Relaxed structures from a DFT study of Ga on Si's site at the Si core of the basal 30° Shockley partial in SiC (P63mc)

They can include metastable forms and reference structures, such as a clean host or a free molecule. Learned potentials proposed many of the starting structures, and made any amorphous part.

The defect in the perfect supercell (C448GaSi447, net moment 1 μB), relaxed in r2SCAN:
896
Lattice="18.6574 -20.1532 -1.5388 18.6574 20.1532 1.5388 0 0 12.3107" pbc="T T T"
Ga 18.666 -20.138 -1.53
Si 17.775 -17.616 -0.004
C 17.764 -15.719 0.011
Si 15.992 -15.109 0.001
Si 21.324 -15.108 0.001
C 15.99 -13.22 0
C 21.324 -13.22 0.003
Si 14.214 -12.593 -0.001
Si 19.546 -12.592 0
Si 24.876 -12.596 0
C 14.214 -10.699 0
C 19.546 -10.697 0
C 24.876 -10.701 0
Si 10.661 -10.078 0
Si 15.992 -10.076 0
Si 21.323 -10.076 0
Si 26.653 -10.078 0
C 10.661 -8.189 0
C 15.992 -8.187 0
C 21.323 -8.187 0
C 26.653 -8.189 0
Si 7.108 -7.559 0
Si 12.438 -7.558 0
Si 17.769 -7.556 0
Si 23.1 -7.557 0
Si 28.43 -7.559 0
C 7.108 -5.665 0.001
C 12.438 -5.663 0
C 17.769 -5.662 0
C 23.1 -5.662 0
C 28.43 -5.664 -0.001
Si 5.33 -5.041 0.001
Si 10.661 -5.04 0.001
Si 15.992 -5.039 0
Si 21.323 -5.039 -0.001
Si 26.654 -5.04 -0.001
Si 31.985 -5.041 -0.001
C 5.332 -3.153 0.001
C 10.662 -3.151 0.001
C 15.992 -3.15 0
C 21.323 -3.15 0
C 26.654 -3.151 -0.001
C 31.984 -3.153 -0.002
Si 3.55 -2.522 0.001
Si 8.884 -2.52 0.001
Si 14.215 -2.52 0
Si 19.546 -2.519 0
Si 24.877 -2.52 -0.001
Si 30.208 -2.52 -0.002
C 35.429 -0.668 -0.005
C 3.552 -0.628 0.003
C 8.886 -0.625 0.002
C 14.216 -0.625 0.001
C 19.546 -0.625 0
C 24.877 -0.625 -0.001
C 30.205 -0.626 -0.001
Si 5.327 -0.002 0.004
Si 10.662 -0.002 0.001
Si 15.992 -0.002 0
Si 21.323 -0.001 0
Si 26.654 -0.001 -0.001
C 18.657 -18.265 1.538
Si 20.433 -17.634 1.539
C 15.103 -15.738 1.539
C 20.434 -15.736 1.539
Si 18.656 -15.108 1.541
C 13.326 -13.226 1.539
C 18.659 -13.219 1.541
C 23.988 -13.226 1.54
Si 16.881 -12.593 1.539
Si 22.211 -12.593 1.54
C 11.55 -10.701 1.539
C 16.88 -10.698 1.539
C 22.212 -10.698 1.54
Si 13.327 -10.077 1.539
Si 18.658 -10.075 1.539
Si 23.988 -10.076 1.539
C 7.996 -8.19 1.539
C 13.326 -8.188 1.539
C 18.657 -8.186 1.539
C 23.988 -8.188 1.539
C 29.319 -8.19 1.538
Si 9.773 -7.558 1.539
Si 15.104 -7.557 1.539
Si 20.434 -7.556 1.539
Si 25.765 -7.558 1.538
C 9.773 -5.664 1.539
C 15.104 -5.662 1.539
C 20.434 -5.662 1.538
C 25.765 -5.663 1.538
C 31.095 -5.665 1.538
Si 7.996 -5.04 1.54
Si 13.326 -5.039 1.539
Si 18.657 -5.039 1.539
Si 23.988 -5.039 1.538
Si 29.319 -5.041 1.538
C 7.997 -3.152 1.54
C 13.327 -3.151 1.539
C 18.658 -3.15 1.539
C 23.988 -3.15 1.538
C 29.319 -3.152 1.538
Si 6.218 -2.52 1.54
Si 11.55 -2.52 1.54
Si 16.881 -2.519 1.539
Si 22.212 -2.519 1.538
Si 27.542 -2.52 1.538
Si 32.873 -2.521 1.538
C 6.221 -0.626 1.541
C 11.55 -0.625 1.54
C 16.881 -0.625 1.539
C 22.212 -0.625 1.538
C 27.542 -0.626 1.538
C 32.859 -0.627 1.546
Si 7.996 -0.002 1.54
Si 13.327 -0.002 1.54
Si 18.658 -0.001 1.539
Si 23.988 -0.001 1.538
Si 29.32 -0.001 1.538
Si 34.648 -0.004 1.537
C 2.664 1.888 1.54
C 7.996 1.887 1.54
C 13.327 1.887 1.539
C 18.658 1.887 1.539
C 23.988 1.887 1.538
C 29.319 1.888 1.538
C 34.652 1.889 1.538
Si 4.439 2.518 1.542
Si 9.773 2.518 1.54
Si 15.104 2.518 1.539
Si 20.434 2.518 1.539
Si 25.765 2.518 1.538
Si 31.098 2.519 1.538
C 4.444 4.415 1.541
C 9.773 4.413 1.54
C 15.103 4.412 1.539
C 20.434 4.412 1.538
C 25.765 4.413 1.538
C 31.096 4.414 1.538
Si 7.995 5.037 1.54
Si 13.326 5.036 1.539
Si 18.657 5.036 1.538
Si 23.989 5.036 1.538
Si 29.32 5.037 1.538
C 7.996 6.926 1.539
C 13.326 6.924 1.539
C 18.657 6.924 1.539
C 23.988 6.924 1.538
C 29.319 6.926 1.538
Si 11.549 7.556 1.539
Si 16.881 7.555 1.539
Si 22.211 7.555 1.538
Si 27.542 7.556 1.538
C 16.881 9.449 1.539
C 22.212 9.449 1.539
C 11.55 9.45 1.539
C 27.542 9.451 1.539
Si 13.327 10.074 1.539
Si 18.658 10.073 1.539
Si 23.988 10.073 1.539
C 13.326 11.961 1.538
C 18.657 11.96 1.539
C 23.989 11.961 1.539
Si 15.104 12.592 1.538
Si 20.434 12.593 1.539
C 15.103 14.485 1.538
C 20.434 14.486 1.539
Si 18.657 15.119 1.538
C 18.658 17.007 1.54
Si 16.864 17.632 1.534
C 0.938 -0.664 1.627
Si 2.665 -0.007 1.555
Si 17.772 -17.634 3.076
C 17.769 -15.737 3.079
Si 15.993 -15.115 3.077
Si 21.321 -15.115 3.078
C 15.992 -13.225 3.078
C 21.323 -13.225 3.079
Si 14.216 -12.595 3.077
Si 19.547 -12.592 3.079
Si 24.876 -12.596 3.078
C 14.215 -10.7 3.078
C 19.547 -10.697 3.078
C 24.877 -10.701 3.078
Si 10.662 -10.078 3.078
Si 15.992 -10.076 3.078
Si 21.323 -10.075 3.078
Si 26.653 -10.078 3.078
C 10.661 -8.189 3.078
C 15.992 -8.187 3.078
C 21.323 -8.187 3.078
C 26.653 -8.189 3.077
Si 7.108 -7.559 3.078
Si 12.438 -7.558 3.078
Si 17.769 -7.556 3.078
Si 23.1 -7.557 3.077
Si 28.43 -7.559 3.077
C 7.108 -5.665 3.079
C 12.438 -5.663 3.078
C 17.769 -5.662 3.078
C 23.1 -5.662 3.077
C 28.43 -5.664 3.077
Si 5.33 -5.041 3.078
Si 10.661 -5.04 3.078
Si 15.992 -5.039 3.078
Si 21.323 -5.039 3.077
Si 26.654 -5.04 3.077
Si 31.984 -5.042 3.077
C 5.333 -3.153 3.08
C 10.662 -3.151 3.079
C 15.992 -3.15 3.078
C 21.323 -3.15 3.077
C 26.653 -3.151 3.077
C 31.982 -3.154 3.078
Si 3.555 -2.519 3.078
Si 8.884 -2.52 3.079
Si 14.215 -2.52 3.078
Si 19.546 -2.519 3.077
Si 24.877 -2.52 3.077
Si 30.207 -2.521 3.076
C 3.572 -0.625 3.089
C 8.886 -0.625 3.079
C 14.216 -0.625 3.078
C 19.546 -0.625 3.078
C 24.877 -0.625 3.077
C 30.203 -0.626 3.078
C 35.54 -0.629 3.077
Si 0.014 -0.007 3.084
Si 5.338 -0.001 3.084
Si 10.662 -0.002 3.079
Si 15.992 -0.002 3.078
Si 21.323 -0.001 3.077
Si 26.654 -0.001 3.077
Si 31.981 0 3.082
C 5.332 1.888 3.08
C 10.661 1.887 3.079
C 15.992 1.887 3.078
C 21.323 1.887 3.077
C 26.654 1.887 3.077
C 31.984 1.888 3.078
Si 7.107 2.519 3.079
Si 12.438 2.518 3.078
Si 17.769 2.518 3.078
Si 23.1 2.518 3.077
Si 28.431 2.519 3.077
Si 33.765 2.519 3.075
C 7.108 4.414 3.079
C 12.438 4.412 3.078
C 17.769 4.412 3.078
C 23.1 4.412 3.077
C 28.431 4.413 3.077
Si 5.33 5.038 3.079
Si 10.661 5.037 3.078
Si 15.992 5.036 3.078
Si 21.323 5.036 3.077
Si 26.654 5.037 3.077
Si 31.985 5.038 3.077
C 10.661 6.925 3.078
C 15.992 6.924 3.078
C 21.323 6.924 3.077
C 26.654 6.925 3.077
Si 8.884 7.557 3.078
Si 14.215 7.555 3.078
Si 19.546 7.555 3.077
Si 24.877 7.556 3.077
Si 30.207 7.557 3.077
C 14.215 9.449 3.078
C 19.546 9.449 3.078
C 24.877 9.45 3.078
C 8.884 9.451 3.078
Si 10.661 10.075 3.078
Si 15.992 10.073 3.078
Si 21.323 10.073 3.078
Si 26.654 10.074 3.078
C 15.992 11.961 3.077
C 21.323 11.961 3.078
Si 12.438 12.593 3.077
Si 17.77 12.593 3.077
Si 23.1 12.592 3.078
C 17.769 14.485 3.077
C 23.102 14.485 3.078
Si 15.992 15.108 3.078
Si 21.324 15.11 3.078
C 15.988 16.989 3.082
C 21.329 16.99 3.08
Si 19.551 17.637 3.09
C 18.656 -18.264 4.617
Si 20.434 -17.635 4.618
C 15.104 -15.739 4.616
C 20.434 -15.738 4.617
Si 18.657 -15.115 4.617
C 13.327 -13.226 4.616
C 18.658 -13.224 4.617
C 23.988 -13.226 4.617
Si 16.881 -12.595 4.616
Si 22.211 -12.595 4.617
C 11.55 -10.701 4.616
C 16.881 -10.699 4.617
C 22.212 -10.699 4.617
Si 13.327 -10.077 4.617
Si 18.658 -10.075 4.617
Si 23.988 -10.077 4.617
C 7.996 -8.19 4.617
C 13.327 -8.188 4.617
C 18.657 -8.186 4.617
C 23.988 -8.188 4.616
C 29.318 -8.19 4.616
Si 9.773 -7.558 4.617
Si 15.104 -7.557 4.617
Si 20.434 -7.556 4.617
Si 25.765 -7.558 4.616
C 9.773 -5.664 4.617
C 15.104 -5.662 4.617
C 20.434 -5.662 4.616
C 25.765 -5.663 4.616
C 31.094 -5.666 4.615
Si 7.996 -5.04 4.617
Si 13.327 -5.039 4.617
Si 18.657 -5.039 4.616
Si 23.988 -5.039 4.616
Si 29.319 -5.041 4.615
C 7.998 -3.152 4.618
C 13.327 -3.151 4.617
C 18.658 -3.15 4.616
C 23.988 -3.15 4.616
C 29.318 -3.152 4.615
Si 6.22 -2.52 4.618
Si 11.55 -2.52 4.617
Si 16.881 -2.519 4.617
Si 22.211 -2.519 4.616
Si 27.541 -2.52 4.615
Si 32.873 -2.521 4.615
C 0.888 -0.626 4.632
C 6.227 -0.626 4.622
C 11.551 -0.625 4.617
C 16.881 -0.625 4.617
C 22.211 -0.625 4.616
C 27.541 -0.626 4.616
C 32.872 -0.626 4.616
Si 2.666 -0.003 4.62
Si 7.999 -0.001 4.62
Si 13.327 -0.002 4.617
Si 18.658 -0.001 4.617
Si 23.988 -0.001 4.616
Si 29.318 -0.001 4.617
Si 34.653 -0.002 4.614
C 2.665 1.888 4.618
C 7.997 1.888 4.618
C 13.327 1.887 4.617
C 18.658 1.887 4.616
C 23.988 1.887 4.616
C 29.319 1.888 4.616
C 34.65 1.888 4.615
Si 4.441 2.518 4.618
Si 9.773 2.519 4.618
Si 15.104 2.518 4.617
Si 20.434 2.518 4.616
Si 25.765 2.519 4.616
Si 31.097 2.52 4.616
C 4.442 4.414 4.618
C 9.773 4.413 4.617
C 15.103 4.412 4.617
C 20.434 4.412 4.616
C 25.765 4.413 4.616
C 31.095 4.414 4.616
Si 7.996 5.037 4.617
Si 13.326 5.036 4.617
Si 18.657 5.036 4.616
Si 23.988 5.036 4.616
Si 29.319 5.037 4.616
C 7.996 6.926 4.617
C 13.326 6.924 4.617
C 18.657 6.924 4.616
C 23.988 6.925 4.616
C 29.319 6.926 4.616
Si 11.55 7.556 4.617
Si 16.881 7.555 4.616
Si 22.211 7.555 4.616
Si 27.542 7.557 4.616
C 16.881 9.449 4.616
C 22.212 9.449 4.617
C 11.549 9.45 4.616
C 27.542 9.451 4.617
Si 13.327 10.073 4.616
Si 18.658 10.073 4.616
Si 23.988 10.074 4.617
C 13.326 11.961 4.616
C 18.657 11.96 4.616
C 23.988 11.962 4.617
Si 15.104 12.591 4.617
Si 20.434 12.593 4.617
C 15.102 14.484 4.617
C 20.434 14.485 4.617
Si 18.655 15.109 4.618
C 18.655 16.989 4.622
Si 16.882 17.63 4.614
Si 17.771 -17.634 6.158
C 17.769 -15.737 6.155
Si 15.993 -15.115 6.155
Si 21.321 -15.115 6.157
C 15.992 -13.225 6.155
C 21.323 -13.225 6.155
Si 14.216 -12.595 6.155
Si 19.546 -12.592 6.155
Si 24.876 -12.596 6.156
C 14.215 -10.7 6.155
C 19.547 -10.697 6.155
C 24.877 -10.701 6.155
Si 10.662 -10.078 6.155
Si 15.992 -10.076 6.155
Si 21.323 -10.075 6.155
Si 26.653 -10.078 6.155
C 10.661 -8.189 6.156
C 15.992 -8.187 6.155
C 21.323 -8.187 6.155
C 26.653 -8.189 6.155
Si 7.107 -7.559 6.156
Si 12.438 -7.558 6.155
Si 17.769 -7.556 6.155
Si 23.1 -7.557 6.155
Si 28.43 -7.559 6.155
C 7.108 -5.664 6.156
C 12.438 -5.663 6.156
C 17.769 -5.662 6.155
C 23.1 -5.662 6.155
C 28.43 -5.664 6.154
Si 5.33 -5.04 6.156
Si 10.661 -5.04 6.156
Si 15.992 -5.039 6.155
Si 21.323 -5.039 6.155
Si 26.653 -5.04 6.154
Si 31.984 -5.041 6.154
C 5.331 -3.152 6.157
C 10.662 -3.151 6.156
C 15.992 -3.15 6.156
C 21.323 -3.15 6.155
C 26.653 -3.151 6.154
C 31.983 -3.153 6.153
Si 3.552 -2.52 6.156
Si 8.885 -2.52 6.156
Si 14.215 -2.52 6.156
Si 19.546 -2.519 6.155
Si 24.876 -2.52 6.154
Si 30.207 -2.52 6.154
C 3.558 -0.626 6.158
C 8.889 -0.626 6.157
C 14.216 -0.625 6.156
C 19.546 -0.625 6.155
C 24.876 -0.625 6.154
C 30.206 -0.626 6.154
C 35.536 -0.627 6.154
Si 0 0 6.156
Si 5.333 -0.001 6.158
Si 10.664 -0.001 6.157
Si 15.992 -0.002 6.156
Si 21.323 -0.001 6.155
Si 26.653 -0.001 6.154
Si 31.986 -0.001 6.154
C 5.331 1.888 6.157
C 10.662 1.887 6.156
C 15.992 1.887 6.156
C 21.323 1.887 6.155
C 26.653 1.887 6.154
C 31.984 1.888 6.154
Si 7.107 2.519 6.157
Si 12.439 2.518 6.156
Si 17.769 2.518 6.155
Si 23.1 2.518 6.155
Si 28.431 2.519 6.154
Si 33.763 2.518 6.155
C 7.108 4.413 6.156
C 12.438 4.412 6.156
C 17.769 4.412 6.155
C 23.1 4.412 6.155
C 28.43 4.414 6.154
Si 5.329 5.037 6.156
Si 10.661 5.037 6.156
Si 15.992 5.036 6.155
Si 21.323 5.036 6.155
Si 26.654 5.037 6.154
Si 31.985 5.038 6.154
C 10.661 6.925 6.156
C 15.992 6.924 6.155
C 21.323 6.924 6.155
C 26.654 6.925 6.155
Si 8.884 7.557 6.156
Si 14.215 7.555 6.155
Si 19.546 7.555 6.155
Si 24.877 7.556 6.155
Si 30.208 7.557 6.155
C 14.215 9.449 6.155
C 19.546 9.449 6.155
C 8.884 9.451 6.155
C 24.877 9.45 6.155
Si 10.661 10.074 6.155
Si 15.992 10.072 6.155
Si 21.323 10.073 6.155
Si 26.654 10.075 6.156
C 15.992 11.959 6.155
C 21.323 11.961 6.156
Si 12.438 12.593 6.155
Si 17.768 12.591 6.156
Si 23.099 12.594 6.156
C 17.767 14.482 6.156
C 23.1 14.488 6.156
Si 15.991 15.111 6.154
Si 21.321 15.113 6.155
C 15.991 16.999 6.155
C 21.323 17.001 6.156
Si 19.543 17.634 6.156
C 18.656 -18.265 7.695
Si 20.431 -17.634 7.698
C 15.102 -15.738 7.693
C 20.434 -15.736 7.696
Si 18.655 -15.108 7.693
C 13.326 -13.226 7.694
C 18.659 -13.22 7.692
C 23.988 -13.226 7.694
Si 16.881 -12.593 7.694
Si 22.211 -12.593 7.693
C 11.55 -10.701 7.694
C 16.88 -10.698 7.694
C 22.212 -10.698 7.694
Si 13.327 -10.077 7.694
Si 18.658 -10.075 7.694
Si 23.988 -10.077 7.694
C 7.996 -8.19 7.694
C 13.326 -8.188 7.694
C 18.657 -8.187 7.694
C 23.988 -8.188 7.694
C 29.318 -8.19 7.694
Si 9.773 -7.558 7.694
Si 15.104 -7.557 7.694
Si 20.434 -7.556 7.694
Si 25.765 -7.558 7.694
C 9.773 -5.664 7.695
C 15.104 -5.662 7.694
C 20.434 -5.662 7.694
C 25.765 -5.663 7.693
C 31.094 -5.666 7.692
Si 7.996 -5.04 7.695
Si 13.327 -5.039 7.694
Si 18.657 -5.039 7.694
Si 23.988 -5.039 7.693
Si 29.319 -5.041 7.693
C 7.997 -3.152 7.695
C 13.327 -3.151 7.695
C 18.658 -3.15 7.694
C 23.988 -3.15 7.694
C 29.317 -3.152 7.692
Si 6.219 -2.52 7.695
Si 11.55 -2.52 7.695
Si 16.881 -2.519 7.694
Si 22.211 -2.519 7.694
Si 27.541 -2.52 7.693
Si 32.872 -2.521 7.692
C 0.887 -0.626 7.68
C 6.225 -0.626 7.695
C 11.551 -0.625 7.696
C 16.881 -0.625 7.695
C 22.212 -0.625 7.694
C 27.54 -0.626 7.692
C 32.871 -0.627 7.691
Si 2.665 -0.002 7.697
Si 7.999 -0.001 7.696
Si 13.327 -0.002 7.695
Si 18.658 -0.001 7.694
Si 23.988 -0.001 7.694
Si 29.317 -0.001 7.691
Si 34.651 -0.002 7.695
C 2.665 1.888 7.696
C 7.997 1.888 7.696
C 13.327 1.887 7.695
C 18.658 1.887 7.694
C 23.988 1.887 7.694
C 29.318 1.888 7.692
C 34.649 1.887 7.693
Si 4.441 2.519 7.696
Si 9.773 2.519 7.695
Si 15.104 2.518 7.695
Si 20.434 2.518 7.694
Si 25.765 2.519 7.694
Si 31.097 2.52 7.693
C 4.442 4.414 7.695
C 9.773 4.413 7.695
C 15.103 4.412 7.694
C 20.434 4.412 7.694
C 25.765 4.413 7.694
C 31.095 4.414 7.693
Si 7.995 5.037 7.695
Si 13.326 5.036 7.694
Si 18.657 5.036 7.694
Si 23.988 5.036 7.694
Si 29.319 5.037 7.693
C 7.996 6.926 7.695
C 13.326 6.924 7.694
C 18.658 6.924 7.694
C 23.988 6.924 7.694
C 29.319 6.926 7.694
Si 11.55 7.556 7.694
Si 16.881 7.554 7.694
Si 22.212 7.555 7.694
Si 27.542 7.557 7.694
C 16.881 9.448 7.694
C 22.212 9.449 7.694
C 11.549 9.45 7.694
C 27.542 9.451 7.694
Si 13.327 10.073 7.694
Si 18.658 10.072 7.694
Si 23.988 10.074 7.694
C 13.326 11.961 7.694
C 18.658 11.959 7.694
C 23.988 11.963 7.694
Si 15.103 12.592 7.694
Si 20.434 12.593 7.694
C 15.102 14.486 7.693
C 20.434 14.487 7.694
Si 18.655 15.11 7.694
C 18.655 16.997 7.694
Si 16.88 17.632 7.692
Si 17.773 -17.617 9.239
C 17.763 -15.719 9.223
Si 15.992 -15.109 9.23
Si 21.324 -15.109 9.234
C 15.99 -13.22 9.233
C 21.324 -13.22 9.231
Si 14.214 -12.593 9.233
Si 19.546 -12.593 9.233
Si 24.876 -12.596 9.233
C 14.214 -10.698 9.233
C 19.546 -10.697 9.233
C 24.876 -10.701 9.233
Si 10.661 -10.078 9.233
Si 15.992 -10.076 9.233
Si 21.323 -10.076 9.233
Si 26.653 -10.078 9.233
C 10.661 -8.189 9.233
C 15.992 -8.187 9.233
C 21.323 -8.187 9.233
C 26.653 -8.189 9.233
Si 7.108 -7.559 9.233
Si 12.438 -7.558 9.233
Si 17.769 -7.557 9.233
Si 23.1 -7.557 9.233
Si 28.43 -7.559 9.233
C 7.108 -5.665 9.233
C 12.438 -5.663 9.233
C 17.769 -5.662 9.233
C 23.1 -5.662 9.232
C 28.43 -5.664 9.232
Si 5.33 -5.041 9.234
Si 10.661 -5.04 9.233
Si 15.992 -5.039 9.233
Si 21.323 -5.039 9.232
Si 26.654 -5.04 9.232
Si 31.984 -5.042 9.231
C 5.333 -3.153 9.234
C 10.662 -3.151 9.234
C 15.992 -3.15 9.233
C 21.323 -3.15 9.233
C 26.653 -3.151 9.232
C 31.982 -3.154 9.23
Si 3.553 -2.52 9.234
Si 8.884 -2.52 9.234
Si 14.215 -2.52 9.234
Si 19.546 -2.519 9.233
Si 24.877 -2.52 9.232
Si 30.206 -2.521 9.231
C 3.568 -0.626 9.228
C 8.886 -0.625 9.235
C 14.216 -0.625 9.234
C 19.546 -0.625 9.233
C 24.877 -0.625 9.232
C 30.201 -0.626 9.229
C 35.537 -0.63 9.231
Si 0.009 -0.006 9.229
Si 5.337 0 9.234
Si 10.662 -0.002 9.235
Si 15.992 -0.002 9.233
Si 21.323 -0.001 9.233
Si 26.654 -0.001 9.232
Si 31.979 0 9.227
C 5.331 1.888 9.235
C 10.661 1.887 9.234
C 15.992 1.887 9.233
C 21.323 1.887 9.233
C 26.654 1.887 9.232
C 31.983 1.888 9.23
Si 7.107 2.519 9.235
Si 12.438 2.518 9.234
Si 17.769 2.518 9.233
Si 23.1 2.518 9.233
Si 28.431 2.519 9.232
Si 33.764 2.518 9.235
C 7.108 4.414 9.234
C 12.438 4.412 9.233
C 17.769 4.412 9.233
C 23.1 4.412 9.232
C 28.431 4.413 9.232
Si 5.33 5.038 9.233
Si 10.661 5.037 9.233
Si 15.992 5.036 9.233
Si 21.323 5.036 9.233
Si 26.654 5.037 9.232
Si 31.985 5.038 9.232
C 10.661 6.925 9.233
C 15.992 6.924 9.233
C 21.323 6.924 9.233
C 26.654 6.925 9.233
Si 8.884 7.557 9.233
Si 14.215 7.555 9.233
Si 19.546 7.555 9.233
Si 24.877 7.556 9.233
Si 30.208 7.557 9.233
C 14.215 9.449 9.233
C 19.546 9.448 9.233
C 8.884 9.451 9.233
C 24.877 9.45 9.233
Si 10.661 10.074 9.233
Si 15.992 10.072 9.233
Si 21.323 10.073 9.233
Si 26.654 10.075 9.233
C 15.991 11.959 9.232
C 21.323 11.961 9.233
Si 12.438 12.593 9.232
Si 17.768 12.591 9.232
Si 23.099 12.594 9.233
C 17.767 14.482 9.231
C 23.099 14.488 9.233
Si 15.991 15.11 9.231
Si 21.321 15.113 9.234
C 15.99 16.998 9.23
C 21.322 17.001 9.234
Si 19.542 17.633 9.231
C 0.935 -0.667 10.68
C 18.656 -18.151 10.772
Si 20.428 -17.616 10.775
C 15.105 -15.736 10.771
C 20.446 -15.72 10.773
Si 18.657 -15.115 10.772
C 13.326 -13.226 10.772
C 18.658 -13.222 10.772
C 23.988 -13.226 10.772
Si 16.881 -12.593 10.772
Si 22.211 -12.593 10.772
C 11.549 -10.701 10.772
C 16.88 -10.698 10.772
C 22.212 -10.698 10.772
Si 13.326 -10.076 10.772
Si 18.658 -10.075 10.772
Si 23.988 -10.077 10.772
C 7.996 -8.19 10.772
C 13.326 -8.188 10.772
C 18.657 -8.186 10.772
C 23.988 -8.188 10.772
C 29.318 -8.19 10.771
Si 9.773 -7.558 10.772
Si 15.104 -7.557 10.772
Si 20.434 -7.556 10.772
Si 25.765 -7.558 10.772
C 9.773 -5.664 10.772
C 15.104 -5.662 10.772
C 20.434 -5.662 10.771
C 25.765 -5.663 10.771
C 31.095 -5.665 10.771
Si 7.995 -5.04 10.772
Si 13.326 -5.039 10.772
Si 18.657 -5.039 10.772
Si 23.988 -5.039 10.771
Si 29.319 -5.04 10.771
C 7.997 -3.152 10.773
C 13.327 -3.151 10.772
C 18.658 -3.15 10.772
C 23.988 -3.15 10.771
C 29.318 -3.152 10.77
Si 6.218 -2.52 10.773
Si 11.55 -2.52 10.773
Si 16.881 -2.519 10.772
Si 22.212 -2.519 10.771
Si 27.542 -2.52 10.771
Si 32.871 -2.521 10.767
C 6.221 -0.626 10.774
C 11.551 -0.625 10.773
C 16.881 -0.625 10.772
C 22.212 -0.625 10.771
C 27.541 -0.626 10.771
C 32.855 -0.627 10.759
Si 2.664 -0.005 10.769
Si 7.996 -0.001 10.775
Si 13.327 -0.002 10.773
Si 18.658 -0.001 10.772
Si 23.989 -0.001 10.771
Si 29.319 -0.001 10.77
Si 34.643 -0.005 10.773
C 2.663 1.889 10.775
C 7.996 1.887 10.773
C 13.327 1.887 10.773
C 18.658 1.887 10.772
C 23.988 1.887 10.771
C 29.319 1.887 10.771
C 34.65 1.889 10.77
Si 4.438 2.519 10.774
Si 9.772 2.518 10.773
Si 15.104 2.518 10.772
Si 20.434 2.518 10.772
Si 25.766 2.518 10.771
Si 31.098 2.518 10.771
C 4.443 4.415 10.772
C 9.773 4.413 10.773
C 15.103 4.412 10.772
C 20.434 4.412 10.771
C 25.765 4.413 10.771
C 31.096 4.414 10.771
Si 7.995 5.037 10.773
Si 13.326 5.036 10.772
Si 18.657 5.036 10.772
Si 23.989 5.036 10.771
Si 29.32 5.037 10.771
C 7.996 6.926 10.772
C 13.326 6.924 10.772
C 18.657 6.924 10.772
C 23.988 6.924 10.771
C 29.319 6.926 10.771
Si 11.549 7.556 10.772
Si 16.881 7.555 10.772
Si 22.211 7.555 10.771
Si 27.542 7.556 10.771
C 11.549 9.45 10.772
C 16.881 9.448 10.772
C 22.212 9.449 10.772
C 27.542 9.451 10.772
Si 13.326 10.073 10.772
Si 18.657 10.073 10.772
Si 23.988 10.074 10.772
C 13.326 11.961 10.771
C 18.657 11.96 10.771
C 23.988 11.962 10.771
Si 15.103 12.591 10.77
Si 20.434 12.592 10.772
C 15.102 14.483 10.769
C 20.434 14.485 10.771
Si 18.654 15.108 10.769
C 18.653 16.988 10.765
Si 16.88 17.628 10.77
Si 31.986 -0.001 12.309
C 5.329 1.887 12.312
C 10.661 1.887 12.312
C 15.992 1.887 12.311
C 21.323 1.887 12.31
C 26.654 1.887 12.31
C 31.985 1.888 12.309
Si 7.106 2.518 12.312
Si 12.438 2.518 12.311
Si 17.769 2.518 12.311
Si 23.1 2.518 12.31
Si 28.431 2.518 12.31
Si 33.766 2.519 12.31
C 7.107 4.413 12.312
C 12.438 4.412 12.311
C 17.769 4.412 12.311
C 23.1 4.412 12.31
C 28.431 4.413 12.31
Si 5.329 5.038 12.311
Si 10.661 5.037 12.311
Si 15.992 5.036 12.311
Si 21.323 5.036 12.31
Si 26.654 5.037 12.31
Si 31.987 5.038 12.31
C 10.661 6.925 12.311
C 15.992 6.924 12.311
C 21.323 6.924 12.31
C 26.654 6.925 12.31
Si 8.884 7.557 12.311
Si 14.215 7.555 12.311
Si 19.546 7.555 12.31
Si 24.877 7.556 12.31
Si 30.207 7.557 12.31
C 14.215 9.449 12.31
C 19.546 9.449 12.31
C 24.877 9.45 12.31
C 8.884 9.451 12.311
Si 10.661 10.074 12.311
Si 15.992 10.073 12.31
Si 21.323 10.073 12.311
Si 26.654 10.074 12.311
C 15.992 11.96 12.31
C 21.323 11.961 12.311
Si 12.438 12.593 12.31
Si 17.769 12.593 12.311
Si 23.1 12.592 12.311
C 17.769 14.485 12.311
C 23.102 14.485 12.311
Si 15.991 15.107 12.307
Si 21.323 15.109 12.311
C 15.987 16.988 12.303
C 21.328 16.99 12.311
Si 19.548 17.634 12.296
